Relaxed structures: AuSn4 with Cu on 2 of 4 Au sites and Pb on 5 of 16 Sn sites

The cell and atoms relaxed within their starting symmetry. The learned potential PET-MAD chose the sites of any additives.

The crystal (Au2Cu2Pb5Sn11), relaxed in r2SCAN:
20
Lattice="6.9191 0.0544 0.0191 3.3422 8.7264 -0.0103 3.286 -1.1554 8.6374" pbc="T T T"
Pb 2.548 1.513 0.126
Sn 6.2 2.836 0.058
Au 8.561 4.426 0.065
Pb 8.064 7.122 1.391
Sn 4.073 4.344 1.645
Sn 4.898 7.265 1.722
Sn 7.946 3.984 2.836
Pb 6.499 1.068 2.895
Sn 3.206 1.299 3.214
Sn 9.573 6.579 4.203
Cu 3.377 3.858 4.262
Cu 5.017 8.066 4.307
Sn 5.704 5.358 4.483
Sn 4.02 -0.595 5.773
Pb 8.131 2.062 5.778
Sn 4.907 2.358 5.895
Sn 11.222 7.68 6.872
Pb 9.768 4.828 7.038
Sn 6.611 5.026 7.373
Au 10.168 -1.077 8.576
